Relaxed structures from a DFT study of Nb on Mo's site in free-standing monolayer 2H-MoS2

They can include metastable forms and reference structures, such as a clean host or a free molecule. Learned potentials proposed many of the starting structures, and made any amorphous part.

A slab (Mo35NbS72, charge +2, net moment 1 μB), relaxed in HSE06:
108
Lattice="18.902 0 0 -9.451 16.3696 0 0 0 19" pbc="T T F"
S 6.311 1.819 7.949
S 9.448 1.817 7.948
S 12.594 1.824 7.949
S 4.73 4.548 7.949
S -1.583 4.586 7.944
S 1.586 4.583 7.941
S -3.151 7.283 7.948
S -0.002 7.286 7.949
S 3.154 7.286 7.949
S 6.306 7.274 7.949
S 9.448 7.271 7.948
S 12.599 7.279 7.949
S -4.723 9.996 7.947
S -1.574 10.007 7.948
S 1.577 10.003 7.948
S 4.718 9.995 7.947
S -3.138 12.722 7.949
S -0.003 12.726 7.947
S 3.14 12.727 7.948
S -7.817 15.432 7.942
S -4.692 15.443 7.944
S 4.688 15.444 7.947
S 7.818 15.435 7.941
S -1.567 15.46 7.949
S 3.152 1.822 7.963
S 15.754 1.818 7.962
S -0.001 1.87 7.957
S 11.027 4.546 7.95
S 14.168 4.548 7.952
S 7.877 4.551 7.95
S 7.874 10 7.95
S 11.032 9.995 7.951
S -6.289 12.715 7.951
S 6.291 12.71 7.953
S 9.45 12.718 7.952
S 1.569 15.455 7.95
Mo 6.31 -0.001 9.5
Mo 12.587 0.009 9.5
Mo 4.734 2.727 9.499
Mo 7.881 2.732 9.5
Mo 11.017 2.725 9.5
Mo 14.179 2.722 9.5
Mo -1.585 2.791 9.499
Mo 1.581 2.79 9.499
Mo 0.005 5.468 9.499
Mo 3.159 5.471 9.499
Mo 6.298 5.457 9.499
Mo 9.456 5.453 9.5
Mo 12.599 5.466 9.5
Mo 15.74 5.467 9.5
Mo -4.721 8.181 9.499
Mo -1.577 8.196 9.499
Mo 1.572 8.189 9.499
Mo 4.732 8.182 9.499
Mo 7.878 8.187 9.499
Mo 11.019 8.177 9.5
Mo -6.29 10.905 9.5
Mo -3.152 10.905 9.499
Mo 0.005 10.909 9.499
Mo 3.148 10.914 9.5
Mo 6.286 10.895 9.5
Mo 9.456 10.902 9.5
Mo -4.709 13.628 9.5
Mo -1.568 13.642 9.5
Mo 1.564 13.633 9.5
Mo 4.717 13.627 9.5
Mo 7.868 13.626 9.5
Mo 11.031 13.615 9.5
Mo -6.242 16.349 9.499
Mo 6.243 16.342 9.5
Nb 9.453 16.333 9.5
Mo 0.004 16.367 9.5
S 3.152 1.823 11.035
S 6.31 1.82 11.05
S 15.754 1.819 11.038
S -0.001 1.871 11.042
S 4.73 4.548 11.049
S 11.027 4.546 11.049
S 14.168 4.548 11.047
S 7.877 4.551 11.048
S -0.002 7.286 11.049
S 3.154 7.286 11.049
S 7.873 10 11.049
S 11.032 9.995 11.048
S -6.289 12.715 11.048
S 6.291 12.71 11.047
S 9.449 12.718 11.048
S 1.569 15.455 11.049
S 9.448 1.817 11.052
S 12.594 1.824 11.05
S -1.583 4.586 11.055
S 1.586 4.583 11.057
S -3.151 7.283 11.051
S 6.306 7.273 11.05
S 9.448 7.271 11.051
S 12.599 7.278 11.05
S -4.723 9.995 11.052
S -1.574 10.007 11.051
S 1.577 10.003 11.051
S 4.718 9.995 11.052
S -3.138 12.722 11.05
S -0.003 12.726 11.052
S 3.14 12.726 11.051
S -7.816 15.432 11.057
S -4.692 15.443 11.055
S 4.688 15.444 11.052
S 7.818 15.435 11.059
S -1.567 15.46 11.05

A slab (Mo35NbS72, charge -1), relaxed in r2SCAN+rVV10:
108
Lattice="19.0338 0 0 -9.5169 16.4837 0 0 0 19" pbc="T T F"
S 6.345 1.83 7.948
S 9.516 1.83 7.945
S 12.688 1.83 7.944
S 15.862 1.831 7.948
S 0.001 1.872 7.926
S -1.588 4.592 7.944
S 1.589 4.591 7.946
S 4.757 4.58 7.948
S 7.93 4.578 7.947
S 11.103 4.579 7.945
S 14.276 4.58 7.945
S -3.171 7.331 7.944
S 0 7.331 7.945
S 3.171 7.33 7.945
S 6.343 7.326 7.947
S 9.516 7.326 7.946
S 12.69 7.327 7.945
S -4.754 10.072 7.944
S -1.584 10.074 7.944
S 1.584 10.073 7.944
S 4.754 10.071 7.943
S 7.929 10.073 7.945
S 11.105 10.073 7.946
S -6.334 12.812 7.945
S -3.167 12.817 7.944
S 0 12.818 7.943
S 3.167 12.817 7.942
S 6.335 12.812 7.942
S 9.518 12.82 7.948
S -7.893 15.547 7.926
S 7.897 15.547 7.924
S -4.745 15.564 7.945
S -1.583 15.564 7.944
S 1.582 15.565 7.942
S 4.747 15.564 7.941
S 3.173 1.831 7.952
Nb 0.001 0 9.5
Mo 4.76 2.748 9.503
Mo 7.932 2.746 9.502
Mo 11.103 2.746 9.499
Mo 14.274 2.748 9.499
Mo -1.592 2.766 9.5
Mo 1.593 2.765 9.502
Mo -3.173 5.504 9.5
Mo 0 5.504 9.502
Mo 3.173 5.503 9.503
Mo 6.344 5.495 9.502
Mo 9.517 5.494 9.501
Mo 12.69 5.495 9.5
Mo -4.756 8.243 9.5
Mo -1.585 8.246 9.501
Mo 1.585 8.246 9.501
Mo 4.756 8.243 9.501
Mo 7.93 8.241 9.501
Mo 11.104 8.241 9.5
Mo -6.337 10.984 9.501
Mo -3.168 10.987 9.501
Mo 0 10.989 9.5
Mo 3.168 10.987 9.5
Mo 6.337 10.984 9.499
Mo 9.517 10.988 9.5
Mo -7.918 13.72 9.5
Mo -4.749 13.731 9.501
Mo -1.582 13.733 9.501
Mo 1.583 13.733 9.499
Mo 4.75 13.731 9.498
Mo 7.919 13.721 9.499
Mo -6.324 16.479 9.503
Mo -3.164 16.479 9.502
Mo 0 16.481 9.5
Mo 3.165 16.479 9.498
Mo 6.325 16.479 9.498
S 15.862 1.831 11.05
S 3.172 1.831 11.054
S 6.346 1.83 11.057
S 9.518 1.83 11.055
S 12.689 1.829 11.053
S 0 1.871 11.076
S -1.589 4.591 11.057
S 1.588 4.591 11.059
S 4.758 4.58 11.057
S 7.931 4.578 11.056
S 11.104 4.578 11.055
S 14.276 4.58 11.054
S -3.172 7.331 11.057
S 0 7.332 11.058
S 3.171 7.331 11.058
S 6.343 7.327 11.056
S 9.517 7.326 11.056
S 12.69 7.326 11.055
S -4.754 10.071 11.057
S -1.584 10.074 11.057
S 1.585 10.075 11.057
S 4.754 10.072 11.057
S 7.929 10.074 11.054
S 11.104 10.073 11.055
S -6.335 12.811 11.057
S -3.167 12.817 11.058
S 0.001 12.818 11.057
S 3.168 12.818 11.055
S 6.335 12.812 11.055
S 9.516 12.821 11.052
S -7.895 15.546 11.076
S 7.896 15.547 11.074
S -4.746 15.563 11.059
S -1.581 15.564 11.058
S 1.583 15.564 11.055
S 4.747 15.564 11.055

A slab (Mo35NbS72, charge -1), relaxed in HSE06:
108
Lattice="18.902 0 0 -9.451 16.3696 0 0 0 19" pbc="T T F"
S 0.001 1.862 7.933
S -7.838 15.439 7.933
S 7.84 15.439 7.932
S 3.151 1.819 7.959
S 6.302 1.817 7.955
S 9.451 1.818 7.953
S 12.6 1.818 7.953
S 15.752 1.819 7.957
S 4.725 4.548 7.955
S 7.875 4.547 7.954
S 11.026 4.547 7.953
S 14.177 4.549 7.953
S -1.578 4.56 7.952
S 1.578 4.56 7.953
S -3.149 7.28 7.952
S 0 7.281 7.952
S 3.15 7.279 7.952
S 6.3 7.275 7.954
S 9.451 7.275 7.954
S 12.602 7.276 7.953
S -4.721 10.002 7.952
S -1.573 10.004 7.952
S 1.574 10.004 7.952
S 4.721 10.001 7.951
S 7.874 10.003 7.954
S 11.028 10.003 7.954
S -6.291 12.723 7.952
S -3.146 12.729 7.952
S 0 12.73 7.951
S 3.146 12.729 7.951
S 6.291 12.723 7.951
S 9.452 12.731 7.957
S -4.713 15.456 7.952
S -1.572 15.457 7.952
S 1.571 15.457 7.951
S 4.713 15.456 7.951
Nb 0.001 0 9.5
Mo -1.583 2.748 9.5
Mo 1.583 2.747 9.501
Mo 4.728 2.729 9.501
Mo 7.877 2.728 9.501
Mo 11.026 2.728 9.5
Mo 14.174 2.729 9.499
Mo -3.151 5.466 9.5
Mo 0 5.466 9.501
Mo 3.151 5.465 9.501
Mo 6.301 5.457 9.501
Mo 9.451 5.456 9.5
Mo 12.601 5.457 9.5
Mo -4.723 8.186 9.5
Mo -1.574 8.189 9.5
Mo 1.575 8.189 9.501
Mo 4.723 8.186 9.501
Mo 7.875 8.184 9.5
Mo 11.027 8.184 9.5
Mo -6.293 10.907 9.5
Mo -3.146 10.911 9.5
Mo 0 10.913 9.5
Mo 3.147 10.911 9.5
Mo 6.293 10.908 9.5
Mo 9.451 10.911 9.5
Mo -7.863 13.624 9.5
Mo -4.717 13.636 9.501
Mo -1.572 13.638 9.5
Mo 1.572 13.638 9.499
Mo 4.717 13.636 9.499
Mo 7.863 13.624 9.499
Mo -6.279 16.366 9.501
Mo -3.142 16.366 9.501
Mo 0 16.367 9.5
Mo 3.142 16.366 9.499
Mo 6.28 16.366 9.499
S 3.151 1.819 11.044
S 6.303 1.817 11.047
S 9.452 1.817 11.047
S 12.6 1.817 11.046
S 15.751 1.819 11.042
S 4.725 4.549 11.048
S 7.876 4.547 11.047
S 11.027 4.547 11.046
S 14.177 4.549 11.046
S -1.578 4.56 11.049
S 1.578 4.559 11.049
S -3.149 7.28 11.049
S 0 7.281 11.049
S 3.149 7.28 11.049
S 6.3 7.276 11.047
S 9.451 7.276 11.047
S 12.602 7.276 11.047
S -4.721 10.002 11.049
S -1.573 10.005 11.049
S 1.574 10.005 11.049
S 4.721 10.002 11.048
S 7.874 10.003 11.046
S 11.028 10.003 11.047
S -6.291 12.723 11.049
S -3.145 12.729 11.049
S 0.001 12.73 11.048
S 3.146 12.729 11.048
S 6.291 12.723 11.047
S 9.451 12.731 11.043
S -4.713 15.456 11.05
S -1.571 15.457 11.049
S 1.572 15.457 11.048
S 4.713 15.456 11.047
S 0 1.861 11.068
S -7.839 15.439 11.068
S 7.839 15.439 11.067

A slab (Mo35NbS72, charge -2, net moment 1 μB), relaxed in r2SCAN+rVV10:
108
Lattice="19.0338 0 0 -9.5169 16.4837 0 0 0 19" pbc="T T F"
S 3.172 1.831 7.949
S 6.345 1.83 7.947
S 9.518 1.829 7.947
S 12.691 1.83 7.948
S 0 1.871 7.926
S -1.588 4.59 7.945
S 1.588 4.59 7.944
S 4.757 4.578 7.947
S 7.932 4.579 7.946
S 11.103 4.579 7.947
S 14.277 4.578 7.948
S -3.173 7.33 7.945
S 0 7.33 7.945
S 3.173 7.33 7.945
S 6.343 7.327 7.947
S 9.517 7.325 7.947
S 12.69 7.326 7.947
S -4.755 10.07 7.945
S -1.584 10.074 7.946
S 1.585 10.074 7.946
S 4.755 10.071 7.945
S 7.93 10.075 7.948
S 11.104 10.074 7.947
S -6.335 12.812 7.944
S -3.169 12.818 7.946
S 0.001 12.818 7.946
S 3.17 12.819 7.947
S 6.335 12.814 7.946
S 9.517 12.821 7.949
S -7.896 15.547 7.926
S 7.897 15.548 7.927
S -4.746 15.563 7.944
S -1.581 15.565 7.945
S 1.583 15.566 7.946
S 4.748 15.563 7.946
S 15.862 1.831 7.95
Nb 0.001 0 9.5
Mo 4.758 2.746 9.499
Mo 7.931 2.747 9.499
Mo 11.103 2.747 9.5
Mo 14.277 2.747 9.5
Mo -1.593 2.765 9.5
Mo 1.594 2.764 9.499
Mo -3.171 5.502 9.499
Mo 0 5.503 9.5
Mo 3.171 5.502 9.499
Mo 6.344 5.494 9.499
Mo 9.517 5.494 9.499
Mo 12.69 5.495 9.5
Mo -4.757 8.242 9.499
Mo -1.586 8.244 9.499
Mo 1.586 8.244 9.5
Mo 4.757 8.242 9.499
Mo 7.93 8.242 9.499
Mo 11.103 8.242 9.499
Mo -6.337 10.985 9.499
Mo -3.17 10.987 9.499
Mo 0 10.989 9.5
Mo 3.17 10.988 9.5
Mo 6.337 10.986 9.5
Mo 9.517 10.99 9.5
Mo -7.919 13.721 9.499
Mo -4.751 13.732 9.499
Mo -1.583 13.734 9.5
Mo 1.584 13.735 9.5
Mo 4.752 13.732 9.501
Mo 7.92 13.721 9.5
Mo -6.325 16.481 9.499
Mo -3.165 16.479 9.499
Mo 0 16.482 9.5
Mo 3.166 16.479 9.501
Mo 6.326 16.481 9.501
S 3.173 1.831 11.049
S 6.344 1.83 11.051
S 9.517 1.83 11.052
S 12.69 1.83 11.052
S 15.862 1.832 11.051
S 0.001 1.871 11.073
S -1.588 4.591 11.054
S 1.588 4.59 11.054
S 4.757 4.578 11.051
S 7.931 4.579 11.052
S 11.102 4.579 11.052
S 14.277 4.579 11.052
S -3.173 7.331 11.054
S 0 7.33 11.054
S 3.173 7.33 11.054
S 6.343 7.326 11.051
S 9.517 7.325 11.052
S 12.69 7.327 11.052
S -4.755 10.07 11.054
S -1.584 10.074 11.053
S 1.584 10.074 11.054
S 4.755 10.07 11.054
S 7.93 10.074 11.052
S 11.104 10.074 11.051
S -6.335 12.813 11.054
S -3.169 12.818 11.053
S 0 12.818 11.054
S 3.169 12.818 11.054
S 6.336 12.813 11.055
S 9.518 12.821 11.051
S -7.895 15.548 11.073
S 7.898 15.548 11.074
S -4.747 15.563 11.054
S -1.582 15.566 11.054
S 1.582 15.566 11.055
S 4.748 15.563 11.056

A slab (Mo35NbS72, charge +1), relaxed in rev-vdW-DF2:
108
Lattice="19.0201 0 0 -9.5101 16.4719 0 0 0 19" pbc="T T F"
S 3.179 1.837 7.936
S 6.349 1.83 7.932
S 9.507 1.83 7.93
S 12.677 1.835 7.932
S 15.857 1.826 7.944
S -0.004 1.877 7.931
S -1.589 4.609 7.929
S 1.596 4.595 7.934
S 4.756 4.579 7.934
S 7.926 4.579 7.93
S 11.096 4.575 7.932
S 14.259 4.576 7.932
S -3.169 7.327 7.931
S -0.001 7.331 7.929
S 3.171 7.332 7.928
S 6.342 7.319 7.932
S 9.507 7.318 7.93
S 12.679 7.323 7.93
S -4.751 10.061 7.929
S -1.582 10.07 7.929
S 1.585 10.066 7.93
S 4.746 10.059 7.928
S 7.922 10.064 7.933
S 11.1 10.059 7.932
S -6.328 12.801 7.937
S -3.158 12.805 7.928
S -0.002 12.807 7.929
S 3.161 12.807 7.929
S 6.329 12.793 7.934
S 9.508 12.801 7.935
S -7.878 15.53 7.911
S 4.724 15.544 7.929
S 7.883 15.537 7.931
S -4.739 15.551 7.937
S -1.578 15.556 7.929
S 1.58 15.553 7.931
Mo 3.191 0.013 9.5
Mo 12.668 0.007 9.5
Mo 4.767 2.744 9.5
Mo 11.089 2.743 9.5
Mo 14.273 2.741 9.5
Mo -1.587 2.8 9.5
Mo 1.586 2.762 9.5
Mo 7.928 2.753 9.5
Mo 0.006 5.504 9.5
Mo 3.176 5.513 9.5
Mo 6.339 5.489 9.5
Mo 9.513 5.489 9.5
Mo 12.679 5.498 9.5
Mo 15.838 5.497 9.5
Mo -4.752 8.235 9.5
Mo -1.584 8.247 9.5
Mo 1.583 8.238 9.5
Mo 4.757 8.235 9.5
Mo 7.926 8.238 9.5
Mo 11.09 8.229 9.5
Mo -6.332 10.975 9.5
Mo -3.169 10.976 9.499
Mo 0.004 10.979 9.5
Mo 3.167 10.982 9.5
Mo 6.324 10.965 9.5
Mo 9.517 10.972 9.5
Mo -4.734 13.714 9.5
Mo -1.58 13.728 9.499
Mo 1.576 13.72 9.499
Mo 4.747 13.715 9.5
Mo 7.911 13.718 9.5
Mo 11.094 13.702 9.5
Nb -9.47 16.449 9.5
Mo 6.292 16.446 9.5
Mo -3.161 16.468 9.5
Mo 0.003 16.47 9.5
S 3.179 1.837 11.065
S 6.349 1.83 11.068
S 9.507 1.83 11.069
S 12.676 1.835 11.067
S 15.857 1.826 11.056
S -0.004 1.877 11.069
S -1.59 4.61 11.071
S 1.596 4.595 11.066
S 4.756 4.579 11.067
S 7.927 4.579 11.07
S 11.096 4.575 11.068
S 14.259 4.576 11.068
S -3.169 7.327 11.068
S -0.001 7.331 11.07
S 3.171 7.332 11.072
S 6.342 7.32 11.068
S 9.508 7.318 11.07
S 12.679 7.324 11.069
S -4.751 10.061 11.07
S -1.582 10.07 11.07
S 1.585 10.066 11.069
S 4.746 10.059 11.072
S 7.922 10.064 11.066
S 11.1 10.059 11.068
S -6.327 12.801 11.062
S -3.158 12.805 11.07
S -0.002 12.807 11.07
S 3.161 12.807 11.07
S 6.328 12.793 11.066
S 9.508 12.8 11.064
S -7.878 15.529 11.089
S 4.723 15.544 11.071
S 7.883 15.537 11.069
S -4.739 15.551 11.062
S -1.578 15.556 11.07
S 1.58 15.553 11.068

A slab (Mo80NbS162, charge +1), relaxed in r2SCAN+rVV10:
243
Lattice="28.5506 0 0 -14.2753 24.7256 0 0 0 19" pbc="T T F"
S 6.358 1.834 7.949
S 9.527 1.833 7.945
S 12.692 1.833 7.944
S 15.858 1.833 7.944
S 19.024 1.833 7.945
S 22.193 1.834 7.948
S 0 1.888 7.948
S 4.767 4.589 7.949
S 7.939 4.583 7.945
S 11.107 4.581 7.944
S 14.275 4.581 7.944
S 17.443 4.581 7.944
S 20.612 4.583 7.945
S 23.784 4.589 7.948
S -3.179 7.347 7.945
S 3.179 7.347 7.945
S 6.351 7.333 7.945
S 9.521 7.329 7.944
S 12.691 7.327 7.944
S 15.86 7.327 7.944
S 19.029 7.329 7.944
S 22.2 7.334 7.945
S 0 7.352 7.945
S -4.762 10.083 7.943
S -1.588 10.088 7.944
S 1.587 10.088 7.944
S 4.762 10.083 7.943
S 7.934 10.075 7.944
S 11.105 10.072 7.944
S 14.275 10.072 7.944
S 17.446 10.072 7.944
S 20.617 10.075 7.944
S -6.344 12.821 7.943
S -3.172 12.826 7.943
S 0 12.828 7.943
S 3.172 12.826 7.943
S 6.344 12.821 7.943
S 9.517 12.817 7.944
S 12.689 12.816 7.944
S 15.862 12.816 7.944
S 19.034 12.817 7.944
S -7.925 15.56 7.943
S -4.754 15.566 7.943
S -1.585 15.569 7.943
S 1.585 15.569 7.943
S 4.754 15.566 7.943
S 7.925 15.56 7.943
S 11.099 15.559 7.945
S 14.275 15.559 7.945
S 17.451 15.559 7.945
S -9.501 18.299 7.944
S -6.332 18.307 7.944
S -3.166 18.312 7.943
S 0 18.314 7.943
S 3.166 18.312 7.943
S 6.333 18.306 7.944
S 9.502 18.298 7.945
S 12.685 18.302 7.948
S 15.867 18.302 7.948
S -7.908 21.049 7.945
S 7.909 21.049 7.945
S -4.745 21.056 7.943
S -1.582 21.06 7.943
S 1.582 21.06 7.943
S 4.745 21.057 7.944
S -12.64 23.782 7.947
S -6.322 23.805 7.944
S -3.162 23.808 7.943
S 0 23.809 7.943
S 3.162 23.808 7.943
S 6.323 23.804 7.944
S 12.641 23.782 7.948
S 3.182 1.836 7.957
S 25.371 1.836 7.957
S -1.595 4.615 7.952
S 1.596 4.614 7.952
S -11.076 21.037 7.951
S 11.077 21.036 7.951
S 14.276 21.052 7.956
S -9.481 23.8 7.952
S 9.481 23.799 7.951
Nb 0.003 -0.001 9.5
Mo 6.372 -0.002 9.5
Mo 9.531 -0.001 9.5
Mo 12.694 0.001 9.5
Mo 15.857 0.001 9.5
Mo 19.02 0 9.5
Mo 22.179 -0.001 9.5
Mo 11.109 2.75 9.5
Mo 14.275 2.749 9.5
Mo 17.442 2.75 9.5
Mo -1.596 2.786 9.501
Mo 1.596 2.784 9.501
Mo 4.767 2.751 9.501
Mo 7.942 2.751 9.5
Mo 20.609 2.75 9.5
Mo 23.786 2.751 9.5
Mo -3.185 5.519 9.5
Mo 0.001 5.523 9.501
Mo 3.185 5.52 9.501
Mo 6.353 5.502 9.5
Mo 9.523 5.498 9.5
Mo 12.691 5.497 9.5
Mo 15.859 5.497 9.5
Mo 19.028 5.498 9.5
Mo 22.198 5.503 9.5
Mo 7.936 8.246 9.5
Mo 11.106 8.243 9.5
Mo 14.275 8.242 9.5
Mo 17.445 8.243 9.5
Mo 20.615 8.246 9.5
Mo -4.765 8.254 9.5
Mo -1.588 8.261 9.5
Mo 1.589 8.26 9.5
Mo 4.765 8.254 9.5
Mo -6.348 10.993 9.5
Mo -3.175 10.997 9.5
Mo 0 10.999 9.5
Mo 3.175 10.997 9.5
Mo 6.348 10.993 9.5
Mo 9.519 10.988 9.5
Mo 12.69 10.986 9.5
Mo 15.861 10.986 9.5
Mo 19.032 10.988 9.5
Mo -7.929 13.732 9.5
Mo -4.758 13.737 9.5
Mo -1.586 13.74 9.5
Mo 1.586 13.74 9.5
Mo 4.758 13.737 9.5
Mo 7.929 13.732 9.5
Mo 11.102 13.73 9.5
Mo 14.275 13.73 9.5
Mo 17.448 13.73 9.5
Mo -9.509 16.472 9.5
Mo -6.339 16.477 9.5
Mo -3.169 16.482 9.5
Mo 0 16.484 9.5
Mo 3.169 16.482 9.5
Mo 6.339 16.477 9.5
Mo 9.51 16.472 9.5
Mo 12.687 16.473 9.5
Mo 15.864 16.472 9.5
Mo -11.087 19.208 9.5
Mo -7.916 19.219 9.5
Mo -4.749 19.226 9.5
Mo -1.583 19.229 9.5
Mo 1.583 19.229 9.5
Mo 4.749 19.226 9.5
Mo 7.916 19.219 9.5
Mo 11.088 19.208 9.5
Mo 14.276 19.222 9.5
Mo -12.662 21.95 9.5
Mo -9.491 21.964 9.5
Mo -6.327 21.971 9.5
Mo -3.164 21.977 9.5
Mo 0 21.977 9.5
Mo 3.164 21.977 9.5
Mo 6.327 21.971 9.5
Mo 9.493 21.963 9.5
Mo 12.662 21.951 9.5
Mo -11.065 24.717 9.5
Mo 11.065 24.714 9.5
S 3.182 1.836 11.044
S 25.371 1.836 11.044
S -1.595 4.615 11.049
S 1.596 4.614 11.049
S -11.076 21.036 11.048
S 11.077 21.036 11.049
S 14.276 21.052 11.044
S -9.481 23.8 11.049
S 9.481 23.799 11.049
S 6.359 1.833 11.052
S 9.527 1.833 11.055
S 12.692 1.833 11.056
S 15.858 1.833 11.056
S 19.024 1.833 11.055
S 22.193 1.834 11.052
S 0 1.888 11.053
S 4.767 4.589 11.052
S 7.939 4.583 11.055
S 11.107 4.581 11.056
S 14.275 4.581 11.056
S 17.443 4.581 11.056
S 20.612 4.583 11.055
S 23.784 4.589 11.052
S -3.179 7.348 11.055
S 3.179 7.348 11.056
S 6.351 7.334 11.055
S 9.521 7.329 11.056
S 12.691 7.327 11.056
S 15.86 7.327 11.056
S 19.029 7.329 11.056
S 22.2 7.334 11.055
S 0 7.352 11.056
S -4.762 10.083 11.057
S -1.588 10.088 11.056
S 1.587 10.088 11.056
S 4.762 10.083 11.057
S 7.934 10.075 11.056
S 11.105 10.072 11.056
S 14.275 10.072 11.056
S 17.446 10.072 11.056
S 20.617 10.075 11.056
S -6.344 12.821 11.057
S -3.172 12.826 11.057
S 0 12.828 11.057
S 3.172 12.826 11.057
S 6.344 12.821 11.057
S 9.517 12.817 11.056
S 12.689 12.816 11.056
S 15.862 12.816 11.056
S 19.034 12.817 11.056
S -7.925 15.56 11.057
S -4.754 15.566 11.057
S -1.585 15.569 11.057
S 1.585 15.569 11.057
S 4.754 15.566 11.057
S 7.925 15.56 11.057
S 11.099 15.559 11.055
S 14.276 15.559 11.055
S 17.451 15.559 11.055
S -9.501 18.299 11.055
S -6.332 18.307 11.056
S -3.166 18.312 11.057
S 0 18.314 11.057
S 3.166 18.312 11.057
S 6.333 18.306 11.056
S 9.502 18.299 11.056
S 12.685 18.303 11.052
S 15.867 18.302 11.052
S -7.908 21.049 11.055
S 7.909 21.049 11.055
S -4.745 21.056 11.056
S -1.582 21.06 11.057
S 1.582 21.06 11.057
S 4.745 21.057 11.056
S -12.64 23.781 11.054
S -6.322 23.804 11.055
S -3.162 23.808 11.057
S 0 23.809 11.057
S 3.162 23.808 11.057
S 6.323 23.804 11.055
S 12.64 23.781 11.053

A slab (Mo35NbS72, net moment 1 μB), relaxed in rev-vdW-DF2:
108
Lattice="19.0201 0 0 -9.5101 16.4719 0 0 0 19" pbc="T T F"
S 3.175 1.833 7.936
S 6.345 1.83 7.933
S 9.509 1.83 7.932
S 12.677 1.832 7.933
S 15.854 1.828 7.942
S -0.001 1.876 7.926
S -1.589 4.603 7.929
S 1.592 4.593 7.933
S 4.756 4.578 7.933
S 7.926 4.577 7.932
S 11.095 4.576 7.933
S 14.262 4.577 7.933
S -3.17 7.327 7.931
S 0.001 7.33 7.93
S 3.171 7.329 7.929
S 6.341 7.32 7.932
S 9.509 7.32 7.932
S 12.68 7.322 7.932
S -4.75 10.062 7.93
S -1.583 10.068 7.93
S 1.584 10.067 7.931
S 4.749 10.061 7.929
S 7.923 10.064 7.933
S 11.098 10.062 7.933
S -6.327 12.8 7.934
S -3.161 12.807 7.93
S -0.001 12.808 7.93
S 3.162 12.806 7.93
S 6.328 12.796 7.933
S 9.51 12.806 7.936
S -7.881 15.532 7.913
S 4.73 15.546 7.929
S 7.884 15.535 7.926
S -4.739 15.552 7.934
S -1.579 15.554 7.93
S 1.579 15.553 7.931
Mo 3.192 0.004 9.5
Mo 9.51 -0.002 9.5
Mo 12.669 0.001 9.5
Mo 4.761 2.746 9.5
Mo 7.927 2.748 9.5
Mo 11.092 2.744 9.5
Mo 14.267 2.744 9.5
Mo -1.588 2.788 9.5
Mo 1.59 2.764 9.5
Mo -3.176 5.5 9.5
Mo 0.003 5.504 9.5
Mo 3.174 5.506 9.5
Mo 6.341 5.491 9.5
Mo 9.511 5.49 9.5
Mo 12.68 5.494 9.5
Mo -4.753 8.236 9.5
Mo -1.584 8.243 9.5
Mo 1.585 8.24 9.5
Mo 4.754 8.236 9.5
Mo 7.925 8.235 9.5
Mo 11.094 8.233 9.5
Mo -6.332 10.974 9.5
Mo -3.166 10.978 9.5
Mo 0.001 10.981 9.5
Mo 3.167 10.979 9.5
Mo 6.329 10.97 9.5
Mo 9.513 10.976 9.5
Mo -4.74 13.718 9.5
Mo -1.581 13.725 9.5
Mo 1.58 13.722 9.5
Mo 4.745 13.717 9.5
Mo 7.91 13.712 9.5
Mo 11.103 13.706 9.5
Nb -9.484 16.458 9.5
Mo -3.159 16.468 9.5
Mo 6.302 16.453 9.5
S 3.175 1.833 11.064
S 6.345 1.83 11.067
S 9.509 1.83 11.068
S 12.677 1.832 11.067
S 15.854 1.828 11.058
S -0.001 1.876 11.074
S -1.589 4.603 11.071
S 1.592 4.593 11.067
S 4.756 4.578 11.067
S 7.926 4.577 11.068
S 11.095 4.576 11.067
S 14.262 4.577 11.067
S -3.17 7.327 11.069
S 0.001 7.33 11.07
S 3.171 7.329 11.071
S 6.341 7.32 11.068
S 9.509 7.32 11.068
S 12.68 7.322 11.068
S -4.75 10.062 11.07
S -1.583 10.068 11.07
S 1.584 10.067 11.069
S 4.748 10.061 11.071
S 7.923 10.064 11.067
S 11.098 10.062 11.067
S -6.328 12.8 11.066
S -3.161 12.807 11.07
S -0.001 12.808 11.07
S 3.162 12.806 11.07
S 6.328 12.796 11.067
S 9.51 12.806 11.064
S -7.881 15.532 11.087
S 4.73 15.546 11.071
S 7.884 15.535 11.074
S -4.739 15.552 11.066
S -1.579 15.554 11.07
S 1.579 15.553 11.069
